Relaxed structures: Fm-3m Al(111) on R-3c AlF3(01-12)

10 cells of Al(111) on 3 of AlF3(01-12), with [1-21] along [01-1-1]; the film is strained by +2.6% and +2.3% in the plane and −1.8% along its normal. The learned potential PET-MAD placed the film on the substrate, for up to three pairs of terminations. DFT then relaxed up to 6 Å on each side of the interface, with the rest of the substrate held and the rest of the film rigid, and the same atoms of each slab alone.

The interface (Al96F108), relaxed in r2SCAN+rVV10:
204
Lattice="0 4.9969 0 -14.3854 0 0 0 0 48" pbc="T T F"
F -10.074 1.122 6.89
F -5.279 1.122 6.89
F -0.484 1.122 6.89
F -13.28 4.502 8.216
F -8.485 4.502 8.216
F -3.69 4.502 8.216
F -12.867 2.048 8.271
F -8.072 2.048 8.271
F -3.277 2.048 8.271
Al -14.351 0.986 8.472
Al -9.556 0.986 8.472
Al -4.761 0.986 8.472
Al -11.992 3.463 8.82
Al -7.197 3.463 8.82
Al -2.402 3.463 8.82
F -10.959 4.879 8.934
F -6.164 4.879 8.934
F -1.369 4.879 8.934
F -10.535 2.482 8.982
F -5.74 2.482 8.982
F -0.945 2.482 8.982
F -13.918 0.884 10.325
F -9.123 0.884 10.325
F -4.327 0.884 10.325
F -12.534 3.39 10.465
F -7.738 3.39 10.465
F -2.943 3.39 10.465
F -11.033 1.811 11.766
F -6.238 1.811 11.766
F -1.443 1.811 11.766
F -10.551 4.304 11.763
F -5.755 4.304 11.763
F -0.96 4.304 11.763
Al -14.378 0.793 12.085
Al -9.583 0.793 12.085
Al -4.788 0.793 12.085
Al -11.983 3.288 12.164
Al -7.188 3.288 12.164
Al -2.393 3.288 12.164
F -13.429 2.273 12.482
F -8.634 2.273 12.482
F -3.839 2.273 12.482
F -12.944 4.771 12.482
F -8.149 4.771 12.482
F -3.354 4.771 12.482
F -10.075 0.692 13.861
F -5.28 0.692 13.861
F -0.485 0.692 13.861
F -11.503 3.191 13.861
F -6.708 3.191 13.861
F -1.913 3.191 13.861
F -12.944 1.61 15.241
F -8.149 1.61 15.241
F -3.354 1.61 15.241
F -13.429 4.108 15.241
F -8.634 4.108 15.241
F -3.839 4.108 15.241
Al -9.59 0.593 15.59
Al -4.795 0.593 15.59
Al 0 0.593 15.59
Al -11.988 3.092 15.59
Al -7.193 3.092 15.59
Al -2.398 3.092 15.59
F -10.547 2.075 15.939
F -5.752 2.075 15.939
F -0.957 2.075 15.939
F -11.031 4.573 15.939
F -6.236 4.573 15.939
F -1.441 4.573 15.939
F -13.901 0.494 17.319
F -9.106 0.494 17.319
F -4.311 0.494 17.319
F -12.472 2.993 17.319
F -7.677 2.993 17.319
F -2.882 2.993 17.319
F -11.031 1.412 18.698
F -6.236 1.412 18.698
F -1.441 1.412 18.698
F -10.547 3.911 18.698
F -5.752 3.911 18.698
F -0.957 3.911 18.698
Al -9.59 0.395 19.047
Al -4.795 0.395 19.047
Al 0 0.395 19.047
Al -11.988 2.894 19.047
Al -7.193 2.894 19.047
Al -2.398 2.894 19.047
F -13.429 1.877 19.396
F -8.634 1.877 19.396
F -3.839 1.877 19.396
F -12.944 4.376 19.396
F -8.149 4.376 19.396
F -3.354 4.376 19.396
F -10.075 0.297 20.776
F -5.28 0.297 20.776
F -0.485 0.297 20.776
F -11.503 2.795 20.776
F -6.708 2.795 20.776
F -1.913 2.795 20.776
F -3.341 1.215 22.135
F -3.843 3.697 22.146
F -12.94 1.208 22.17
F -8.149 1.208 22.177
F -13.434 3.707 22.158
F -8.641 3.713 22.182
Al -4.794 0.2 22.47
Al 0.001 0.196 22.49
Al -11.982 2.697 22.516
Al -7.199 2.695 22.519
Al -2.394 2.695 22.504
Al -9.591 0.198 22.564
F -5.738 1.686 22.85
F -6.226 4.178 22.847
F -10.548 1.69 22.866
F -0.951 1.679 22.858
F -11.052 4.187 22.865
F -1.446 4.184 22.854
F -13.945 0.084 24.23
F -4.248 0.109 24.158
F -7.672 2.594 24.246
F -9.149 0.102 24.311
F -12.471 2.597 24.256
F -2.836 2.602 24.253
F -5.741 3.541 25.518
F -6.272 0.963 25.566
F -11.038 1.019 25.693
F -10.563 3.546 25.688
Al -4.814 0.014 25.819
F -1.467 1.025 25.763
F -1.021 3.565 25.805
Al -0.001 0.022 25.939
Al -11.99 2.507 25.999
Al -7.172 2.503 25.982
Al -2.485 2.513 26.019
Al -9.593 0.009 26.163
F -3.962 1.499 26.221
F -13.47 1.476 26.325
F -13.012 3.988 26.331
F -8.108 3.98 26.346
F -3.438 4.024 26.283
F -8.595 1.503 26.381
F -6.39 2.404 27.559
F -11.573 2.415 27.687
F -2.274 2.404 27.736
Al -10.03 4.917 29.204
Al -5.822 2.43 29.399
Al -11.557 2.443 29.534
Al -2.93 2.434 29.52
Al -4.372 4.934 29.5
Al -12.971 4.927 29.641
Al -1.394 4.923 29.606
Al -14.358 2.414 29.72
Al -8.69 2.415 29.706
Al -7.216 4.925 29.677
Al -11.487 0.799 31.841
Al -5.751 0.8 31.85
Al -2.915 0.791 31.843
Al -10.119 3.321 31.84
Al -4.356 3.286 31.837
Al -8.693 0.744 31.888
Al -0.023 0.751 31.916
Al -12.959 3.279 31.923
Al -7.195 3.265 31.899
Al -1.494 3.27 31.877
Al -12.974 1.616 34.154
Al -10.097 1.616 34.154
Al -7.22 1.616 34.154
Al -4.343 1.616 34.154
Al -1.466 1.616 34.154
Al -11.536 4.115 34.154
Al -8.659 4.115 34.154
Al -5.782 4.115 34.154
Al -2.904 4.115 34.154
Al -0.027 4.115 34.154
Al -11.536 2.449 36.411
Al -8.659 2.449 36.411
Al -5.782 2.449 36.411
Al -2.904 2.449 36.411
Al -0.027 2.449 36.411
Al -12.974 4.948 36.411
Al -10.097 4.948 36.411
Al -7.22 4.948 36.411
Al -4.343 4.948 36.411
Al -1.466 4.948 36.411
Al -11.534 0.788 38.663
Al -8.657 0.788 38.663
Al -5.78 0.788 38.663
Al -2.903 0.788 38.663
Al -0.026 0.788 38.663
Al -12.973 3.286 38.663
Al -10.096 3.286 38.663
Al -7.218 3.286 38.663
Al -4.341 3.286 38.663
Al -1.464 3.286 38.663
Al -12.977 1.625 40.947
Al -10.1 1.625 40.947
Al -7.223 1.625 40.947
Al -4.346 1.625 40.947
Al -1.469 1.625 40.947
Al -11.538 4.124 40.947
Al -8.661 4.124 40.947
Al -5.784 4.124 40.947
Al -2.907 4.124 40.947
Al -0.03 4.124 40.947

The strained slab of Fm-3m Al(111) alone (Al60), relaxed in r2SCAN+rVV10:
60
Lattice="0 4.9969 0 -14.3854 0 0 0 0 25.6" pbc="T T F"
Al -11.591 2.408 7.066
Al -8.714 2.408 7.066
Al -5.837 2.408 7.066
Al -2.96 2.408 7.066
Al -0.083 2.408 7.066
Al -13.029 4.907 7.066
Al -10.152 4.907 7.066
Al -7.275 4.907 7.066
Al -4.398 4.907 7.066
Al -1.521 4.907 7.066
Al -11.591 0.751 9.382
Al -8.714 0.751 9.382
Al -5.837 0.751 9.382
Al -2.96 0.751 9.382
Al -0.083 0.751 9.382
Al -13.03 3.249 9.382
Al -10.152 3.249 9.382
Al -7.275 3.249 9.382
Al -4.398 3.249 9.382
Al -1.521 3.249 9.382
Al -13.029 1.587 11.672
Al -10.152 1.587 11.672
Al -7.275 1.587 11.672
Al -4.398 1.587 11.672
Al -1.521 1.587 11.672
Al -11.591 4.085 11.672
Al -8.714 4.085 11.672
Al -5.837 4.085 11.672
Al -2.96 4.085 11.672
Al -0.082 4.085 11.672
Al -11.591 2.42 13.928
Al -8.714 2.42 13.928
Al -5.837 2.42 13.928
Al -2.96 2.42 13.928
Al -0.082 2.42 13.928
Al -13.029 4.918 13.928
Al -10.152 4.918 13.928
Al -7.275 4.918 13.928
Al -4.398 4.918 13.928
Al -1.521 4.918 13.928
Al -11.589 0.758 16.18
Al -8.712 0.758 16.18
Al -5.835 0.758 16.18
Al -2.958 0.758 16.18
Al -0.081 0.758 16.18
Al -13.028 3.257 16.18
Al -10.151 3.257 16.18
Al -7.274 3.257 16.18
Al -4.396 3.257 16.18
Al -1.52 3.257 16.18
Al -13.032 1.596 18.465
Al -10.155 1.596 18.465
Al -7.278 1.596 18.465
Al -4.401 1.596 18.465
Al -1.524 1.596 18.465
Al -11.593 4.094 18.465
Al -8.716 4.094 18.465
Al -5.839 4.094 18.465
Al -2.962 4.094 18.465
Al -0.085 4.094 18.465
